Computed properties of Ba4HfSn2RuO12 (R-3m)

This crystal was modelled from Ba4HfRu3O12 (R-3m; itself a constructed crystal) by replacing 66.7% of the Ru by Sn in an ordered pattern.

How was it computed?
The geometry is from r2SCAN (VASP, 520 eV cutoff) under symmetry constraints. Single-point runs followed with N12 (VASP). Values from PBEsol (VASP) and the machine-learned potential MACE-MPA-0 follow a separate relaxation.

Computing times, on virtual CPUs of a shared AMD EPYC server
Method | k-points | One run
r2SCAN (VASP) | 6×6×6 | 10 min on 16 CPUs
PBEsol (VASP) | 6×6×6 | 6 min on 16 CPUs
N12 (VASP) | 6×6×6 | 12 min on 8 CPUs
MACE-MPA-0 | n/a | under 1 s on 1 CPU
One run is the wall time to compute the 20-atom cell from scratch, at fixed geometry with those k-points, plus any analysis of its bands, orbitals and charges, which differs between methods.

N12 is a nonseparable gradient functional of the Minnesota family, fitted to molecules and solids. N12 typically makes a semiconductor's gap 0.9 eV too narrow. The spins were started parallel, and another order may lie lower.

Where are the atoms?
The crystal is trigonal, R-3m (No. 166, hexagonal axes), with a = 5.905 Å, c = 29.547 Å. Its sites are O 18h (0.0259, 0.5130, 0.1240), 18h (0.1644, 0.3288, 0.0401); Ru 3b (0, 0, 1/2); Sn 6c (0, 0, 0.4082); Ba 6c (0, 0, 0.1325), 6c (0, 0, 0.2829); Hf 3a (0, 0, 0).

What does the calculation predict?
Property | r2SCAN | PBEsol | MACE-MPA-0 | N12
Band gap (eV) | 0.82 | 0.32 | n/a | 0.33
Formation energy (eV/atom) | −2.676 | −2.489 | −2.514 | n/a
Spin moment per atom (μB) | 0.10 | 0.10 | n/a | 0.10
Volume per atom (Å³) | 14.87 | 14.65 | 15.26 | n/a
Harmonic-mean hole mass (m_e) | 4.50 | 3.50 | n/a | n/a

In r2SCAN the valence edge is mainly Ru d and O p; the conduction edge is mainly Ru d. PBEsol+DMFT in the program w2dynamics has no result, as its self-consistent loop didn't settle.

What is known of its stability?
At 0 K, MACE-MPA-0 finds it unstable, with imaginary vibration at the zone centre (down to 66i cm⁻¹). Its r2SCAN energy of mixing from Ba4HfRu3O12 and Ba4HfSn3O12 in the R-3m structure is −5 meV/atom.